Relaxed structures: amorphous Al60Hf28Sr12 oxide

A learned potential made each cell by melting and quenching, and DFT then relaxed it at 0 K.

A cell of the glass, with its volume free (Al24Hf11O63Sr5), relaxed in r2SCAN+rVV10:
103
Lattice="10.9079 0 0 0 10.9079 0 0 0 10.9079" pbc="T T T"
Hf 1.947 9.608 0.01
Sr 5.121 7.301 0.127
O 1.217 5.094 0.211
O 9.741 1.756 0.289
Sr 9.729 6.384 0.408
O 4.321 4.874 0.797
O 3.511 0.332 0.939
O 7.277 4.803 1.078
O 0.131 10.043 1.244
Al 5.762 3.946 1.263
Hf 2.439 4.08 1.387
O 7.682 10.325 1.47
Hf 10.824 1.167 1.787
O 1.257 2.589 1.823
O 7.424 7.362 1.973
O 2.456 8.821 1.953
Al 4.708 10.901 2.116
O 5.183 9.109 2.153
Al 6.982 8.992 2.387
O 5.906 1.209 2.514
O 9.515 5.251 2.465
Al 7.633 0.573 2.949
Hf 7.561 5.525 2.944
O 5.883 3.939 3.043
O 2.637 4.888 3.131
Hf 0.709 9.173 3.058
O 9.406 0.742 3.169
Al 3.654 8.847 3.3
O 1.131 0.263 3.405
O 0.852 7.064 3.376
O 3.898 10.61 3.668
Al 10.452 5.89 3.752
Al 5.767 2.386 3.895
O 7.162 9.968 3.905
O 3.884 7.207 4.021
Al 2.309 6.239 4.128
O 7.417 1.951 4.311
O 9.324 7.023 4.456
O 10.22 9.496 4.51
O 6.657 6.593 4.604
O 2.177 9.068 4.586
O 8.251 4.67 4.809
O 0.447 4.883 4.842
Al 10.053 0.424 4.919
Hf 2.465 0.465 4.907
O 10.057 2.314 5.045
O 4.601 2.043 5.146
O 2.116 2.468 5.196
Al 8.431 3.01 5.326
Al 5.157 7.127 5.282
Al 0.558 3.216 5.497
Al 8.137 6.298 5.682
Al 9.884 8.226 5.724
O 2.116 6.443 5.945
O 5.284 8.758 5.899
Hf 7.016 9.807 5.886
O 0.629 0.363 5.957
O 8.69 0.188 6.179
O 8.216 8.31 6.31
Al 2.089 8.608 6.298
Hf 3.576 2.828 6.732
Al 0.625 5.553 6.663
O 9.929 6.311 6.707
O 4.863 6.241 6.794
O 0.383 8.517 6.848
O 2.804 10.293 6.787
O 8.192 2.87 7.036
O 0.61 3.866 7.119
O 5.891 10.833 7.23
O 7.579 5.999 7.366
Al 8.725 1.325 7.56
Al 3.19 6.268 7.59
O 3.1 8.033 7.602
O 3.267 4.485 7.72
O 2.427 1.783 7.881
Hf 1.11 0.271 7.95
O 5.167 2.747 8.078
Al 6.089 6.505 8.07
Hf 4.465 9.476 8.159
O 10.285 1.176 8.343
Al 9.092 6.122 8.276
O 1.135 6.337 8.329
Al 5.911 1.186 8.469
Al 0.253 7.998 8.679
O 5.849 8.128 8.713
O 7.602 1.028 8.933
O 9.484 7.642 9.113
O 0.581 9.644 9.17
O 4.573 0.419 9.305
O 9.543 4.916 9.427
O 6.03 5.413 9.432
Sr 0.524 3.154 9.459
O 3.472 6.107 9.504
Hf 4.488 4.152 9.562
O 1.758 0.59 10.046
Sr 7.946 3.292 10.021
Al 1.819 6.276 9.998
O 3.563 9.028 9.982
Sr 9.078 10.44 10.288
Al 3.381 1.239 10.355
O 2.986 2.973 10.457
O 1.023 7.715 10.52
O 5.662 2.872 10.772

A cell of the glass, with its volume free (Al24Hf11O62Sr4), relaxed in r2SCAN+rVV10:
101
Lattice="10.6312 0 0 0 10.6312 0 0 0 10.6312" pbc="T T T"
Al 3.165 1.169 0.435
O 5.973 5.096 0.401
O 7.676 9.999 0.419
Hf 9.105 8.29 0.539
Al 7.181 3.863 0.692
O 4.806 7.566 0.744
Al 6.116 8.901 0.759
O 0.096 9.404 0.763
O 10.587 3.77 0.9
O 7.285 7.524 1.097
Al 9.915 5.419 1.481
O 3.068 5.674 1.487
Al 5.972 6.413 1.5
O 2.234 2.584 1.684
O 4.187 0.936 1.803
O 6.922 2.577 1.824
O 2.349 9.644 1.781
O 8.27 4.842 1.856
O 10.042 1.029 1.961
O 9.78 7.179 2.275
Al 0.623 10.368 2.302
O 5.497 9.273 2.445
Al 3.922 10.027 2.58
Hf 0.287 2.684 2.786
Sr 1.8 7.485 2.824
O 4.438 3.644 2.976
Al 3.859 5.271 3.041
O 5.366 6.327 3.144
Sr 7.862 0.586 3.187
O 10.577 4.889 3.175
Al 6.036 3.015 3.259
Hf 3.354 1.949 3.506
O 1.235 0.914 3.648
Al 8.555 4.432 3.67
O 0.041 9.353 3.721
O 9.25 2.814 3.854
O 5.606 1.518 4.012
O 7.758 8.765 3.975
Hf 9.359 7.662 4.125
O 1.767 3.253 4.192
O 2.647 5.652 4.219
O 3.478 10.542 4.198
O 6.899 4.082 4.327
Hf 5.852 8.138 4.341
Al 1.047 5.044 4.636
O 8.389 5.958 4.657
O 0.469 6.825 4.948
O 3.835 7.901 4.907
Al 0.779 10.564 5.183
O 3.81 2.416 5.469
O 5.487 9.718 5.48
O 7.586 0.973 5.639
Al 6.754 5.316 5.651
O 1.815 9.27 5.848
Al 3.629 9.525 5.81
Al 1.992 2.851 5.945
Hf 5.666 0.991 6.038
O 6.203 7.013 5.968
O 0.659 4.108 6.144
O 4.894 4.915 6.054
O 9.939 10.274 6.248
Al 1.187 7.706 6.282
O 1.275 1.3 6.386
Hf 4.093 6.685 6.716
Al 8.84 0.943 6.776
Al 4.4 3.456 6.841
O 3.777 0.353 7.177
O 7.392 4.889 7.225
O 2.107 6.554 7.216
O 8.967 2.619 7.347
O 5.877 2.661 7.36
O 4.103 8.575 7.415
O 2.809 3.194 7.511
O 10.541 7.876 7.472
Al 10.401 3.645 7.594
O 6.236 0.065 7.997
Al 7.417 3.346 7.99
Al 10.028 9.499 7.963
Hf 2.21 1.168 8.338
O 8.803 0.182 8.409
O 10.001 5.117 8.361
Al 4.695 9.858 8.488
O 4.578 6.171 8.635
O 0.917 10.097 8.669
O 0.649 2.663 8.853
Hf 0.579 6.491 8.883
Sr 7.012 6.492 8.899
O 8.708 8.503 9.148
Al 7.387 9.919 9.148
O 5.899 8.955 9.608
O 7.711 3.33 9.735
O 1.972 5.223 9.68
O 3.321 2.395 9.815
O 3.432 10.385 9.758
O 2.007 7.861 10.042
Sr 9.497 1.553 10.336
Hf 3.5 6.524 10.294
Al 1.664 9.649 10.328
Hf 1.707 3.44 10.475
O 1.453 0.884 10.61
O 10.036 6.499 10.613

A cell of the glass, with its volume free (Al22Hf11O60Sr5), relaxed in r2SCAN+rVV10:
98
Lattice="10.5819 0 0 0 10.5819 0 0 0 10.5819" pbc="T T T"
O 5.22 2.751 0.07
Al 10.163 4.336 0.329
O 7.572 6.02 0.366
Al 5.628 8.804 0.421
O 4.963 10.439 0.424
O 7.507 1.032 0.544
Al 8.275 10.031 0.542
O 3.232 5.752 0.675
Hf 1.305 6.935 0.771
O 9.82 7.867 0.942
O 1.58 9.012 0.939
Hf 3.67 3.623 1.033
O 8.705 3.643 1.057
O 7.244 8.71 1.127
O 0.132 1.812 1.511
O 0.657 5.044 1.522
O 4.497 8.067 1.467
O 5.298 4.739 1.738
O 9.381 10.273 1.812
Hf 7.29 4.913 1.997
Al 0.294 9.347 2.118
Hf 8.636 1.802 2.151
O 2.834 2.083 2.293
Hf 4.178 6.383 2.467
Sr 3.589 10.233 2.471
O 2.144 6.829 2.665
Hf 8.331 7.815 2.731
O 3.175 4.511 2.978
Al 0.911 1.643 3.136
O 7.306 3.176 3.059
O 8.794 5.814 3.12
O 6.425 6.537 3.133
Al 1.419 5.119 3.163
O 1.239 10.401 3.239
O 10.289 8.168 3.312
O 7.224 0.704 3.378
O 1.011 3.372 3.676
O 9.722 1.367 3.885
Al 3.093 2.952 3.935
Al 6.388 2.102 4.056
O 7.893 8.931 4.237
O 4.69 2.186 4.311
O 0.498 5.82 4.522
O 4.239 6.812 4.592
Al 9.355 5.271 4.76
Al 0.15 7.58 4.888
Hf 8.507 0.137 5.003
O 1.834 1.544 4.963
O 3.532 9.711 5.065
Hf 6.077 5.979 5.152
O 7.695 4.703 5.344
O 2.654 3.879 5.432
Hf 1.569 10.159 5.394
O 7.205 1.878 5.64
Al 1.024 3.095 5.587
O 9.92 3.763 5.64
O 1.704 7.99 5.612
O 10.187 9.493 5.596
O 9.276 6.841 5.745
Al 3.488 7.998 5.69
Al 8.295 3.207 6.209
O 6.457 7.439 6.34
O 5.308 4.705 6.415
Sr 4.841 0.887 6.486
O 9.466 1.136 6.787
Al 3.7 4.195 6.772
Al 8.211 7.663 6.913
O 7.869 9.529 6.974
O 4.126 8.156 7.307
O 1.005 2.815 7.43
O 1.42 10.183 7.423
O 3.797 2.632 7.62
Sr 0.575 5.905 7.587
O 2.79 5.325 7.683
Hf 10.022 9.978 7.767
O 8.514 3.345 7.944
Al 5.55 7.313 8.039
O 9.771 7.937 8.034
Al 9.972 2.348 8.198
O 7.482 6.77 8.334
Al 7.012 9.861 8.495
O 6.194 0.787 8.641
Al 2.381 2.653 8.653
Sr 6.578 4.356 9.076
O 4.933 6.069 9.094
O 5.872 8.681 9.22
O 10.15 0.79 9.261
Sr 2.876 9.409 9.296
Al 3.233 5.711 9.375
O 2.023 7.08 9.493
O 8.436 9.467 9.49
O 2.218 1.294 9.798
O 0.099 3.131 9.758
O 2.771 3.929 9.827
O 10.148 5.784 9.862
Hf 8.768 7.215 9.88
Al 5.874 1.196 10.348
Al 0.628 1.573 10.447

A cell of the glass, with its volume free (Al24Hf11O63Sr5), relaxed in r2SCAN+rVV10:
103
Lattice="10.8185 0 0 0 10.8185 0 0 0 10.8185" pbc="T T T"
O 6.222 0.068 0.198
O 9.203 10.094 0.225
Hf 9.624 2.999 0.422
O 5.509 3.487 0.393
Al 3.681 3.71 0.526
O 0.286 1.46 0.654
Al 0.024 10.557 0.722
Al 7.844 0.363 0.821
O 8.22 4.421 0.95
O 3.22 10.125 0.898
O 9.048 7.24 1.046
O 3.343 5.32 1.059
Al 4.966 10.271 1.217
O 3.005 2.465 1.512
O 6.295 5.602 1.586
O 0.135 3.836 1.713
Hf 4.573 6.813 1.726
O 8.058 2.005 1.944
Sr 1.023 6.052 1.884
O 0.591 9.469 1.901
O 5.473 8.75 1.969
Hf 6.671 3.532 2.109
O 2.786 7.613 2.296
Hf 1.218 2.35 2.44
Hf 8.191 6.206 2.466
O 5.094 0.464 2.642
Hf 2.389 9.465 2.833
O 7.931 10.53 2.766
O 10.466 1.296 3.282
O 5.08 3.416 3.345
O 2.324 0.671 3.368
Al 8.72 1.21 3.441
O 9.908 6.125 3.458
O 7.495 7.727 3.579
Sr 9.762 8.882 3.604
O 7.385 4.628 3.693
O 4.75 6.375 3.719
Hf 6.151 9.71 3.816
Hf 4.071 1.701 3.921
O 2.141 3.136 4.113
O 4.014 9.282 4.126
O 1.17 9.39 4.566
Hf 5.697 4.821 4.826
O 8.135 1.975 4.935
Al 4.227 7.635 4.904
O 5.752 0.593 4.979
O 10.298 3.84 5.049
Al 10.121 5.592 5.193
Hf 1.425 0.636 5.339
O 1.161 5.674 5.309
Al 7.517 7.679 5.391
O 5.79 8.349 5.426
O 7.969 9.486 5.508
Al 1.336 3.83 5.558
O 10.095 0.566 5.662
O 3.327 1.271 5.697
O 9.225 7.126 5.665
Al 6.643 1.792 5.93
Al 9.783 2.356 5.859
O 5.647 3.232 5.951
O 2.81 7.834 5.977
O 4.277 5.937 6.119
O 6.868 6.097 6.095
Al 1.312 8.784 6.306
O 0.824 2.305 6.394
Al 2.38 6.159 6.538
Al 9.191 10.21 6.536
O 10.396 8.972 6.764
Sr 4.388 10.175 6.9
O 1.857 10.325 6.924
O 2.45 4.34 7.014
Al 5.59 6.4 7.244
O 9.848 5.471 7.295
Al 9.989 7.275 7.328
O 9.104 2.743 7.427
O 1.042 7.231 7.534
O 6.742 1.185 7.583
O 5.209 7.91 8.008
O 9.063 0.046 8.201
Al 3.625 4.532 8.331
Al 9.053 4.333 8.408
Al 8.168 1.719 8.536
O 5.343 5.107 8.482
Sr 1.392 1.98 8.742
O 3.024 6.151 8.712
O 9.509 8.085 8.942
O 3.397 0.353 9.105
O 7.468 3.543 9.088
Al 1.595 7.081 9.21
Al 4.244 7.377 9.317
Al 9.786 9.774 9.352
Sr 5.307 1.735 9.465
O 8.346 5.831 9.471
O 3.334 3.389 9.603
O 10.293 3.683 9.572
O 2.788 8.339 9.685
O 0.708 10.134 9.903
Al 2.543 10.038 10.064
Hf 6.639 5.092 10.23
O 8.388 1.542 10.315
O 0.434 6.56 10.336
Al 9.523 6.885 10.255
O 5.295 6.83 10.555

A cell of the glass, with its volume free (Al24Hf11O62Sr4), relaxed in r2SCAN+rVV10:
101
Lattice="10.5433 0 0 0 10.5433 0 0 0 10.5433" pbc="T T T"
Al 0.995 6.864 0.024
O 2.573 8.026 0.106
O 8.941 0.841 0.249
Al 6.845 3.951 0.198
Al 9.106 5.439 0.248
O 2.341 3.539 0.483
Al 0.102 0.398 0.587
O 2.595 0.494 0.7
O 6.195 0.588 0.722
O 4.809 6.93 0.905
O 0.526 2.041 0.987
O 5.113 4.313 1.076
O 10.003 6.968 1.059
O 7.411 5.435 1.184
Al 7.697 1.167 1.417
Hf 4.432 0.025 1.464
Al 2.269 2.112 1.614
O 1.866 6.193 1.563
O 7.112 2.833 1.699
Al 3.234 7.291 1.688
O 9.803 4.436 1.888
O 4.112 2.001 1.987
Al 5.814 5.929 2.027
Sr 8.418 8.577 1.958
O 0.22 9.961 2.026
Al 5.423 3.103 2.511
O 3.214 8.898 2.556
Hf 0.28 5.947 2.805
O 7.983 0.381 2.953
Al 1.486 9.307 3.03
Hf 8.124 4.324 3.1
O 5.454 10.074 3.096
O 1.703 2.37 3.242
O 6.537 7.251 3.168
O 6.063 4.632 3.297
O 3.951 6.569 3.319
O 0.551 7.867 3.629
O 8.941 6.085 3.691
O 5.819 2.096 4.01
Hf 4.958 8.372 4.025
Al 6.665 0.499 4.178
Sr 10.221 1.175 4.242
O 1.572 5.073 4.208
O 8.738 3.064 4.396
O 1.651 10.266 4.429
Al 1.953 3.321 4.617
Al 3.269 5.56 4.591
O 3.71 3.817 4.804
Al 7.445 6.673 4.751
O 8.482 8.098 5.108
Al 10.257 8.245 5.143
Al 4.702 2.43 5.339
O 6.261 9.615 5.295
O 7.72 1.096 5.603
O 7.496 5.048 5.611
O 3.724 8.927 5.554
O 5.911 7.207 5.675
O 3.79 1.118 5.837
Al 2.664 10.381 5.816
Al 7.681 2.972 5.866
O 10.043 9.82 5.902
O 1.257 2.615 6.025
O 3.516 6.241 6.167
O 0.645 7.539 6.43
Hf 8.024 9.81 6.479
O 5.858 2.824 6.636
Hf 5.148 8.538 6.99
Sr 5.585 5.219 7.164
O 8.594 3.198 7.324
O 1.882 10.148 7.415
O 1.33 4.939 7.49
Sr 9.502 5.517 7.467
Hf 2.13 6.696 7.543
Al 1.63 3.203 7.628
O 8.702 8.225 7.77
Hf 0.039 9.263 7.942
O 6.447 9.717 7.886
O 9.176 0.235 7.99
O 3.369 3.257 8.249
O 3.522 8.354 8.244
Al 5.35 2.153 8.295
O 5.82 7.284 8.613
O 4.276 0.829 8.823
O 6.879 1.412 8.939
Hf 8.852 2.012 8.864
O 0.44 2.67 8.884
O 0.741 7.522 8.922
Al 7.564 7.721 9.072
O 3.472 6.002 9.172
O 5.729 3.693 9.301
Hf 2.809 10.075 9.328
O 8.27 6.184 9.405
Al 6.342 10.284 9.649
O 0.714 10.14 9.683
Al 4.326 7.582 9.789
Hf 3.818 4.244 9.955
O 0.28 5.168 10.106
O 8.533 3.667 10.154
O 7.421 8.957 10.279
O 4.7 9.374 10.284
Al 0.596 3.473 10.491
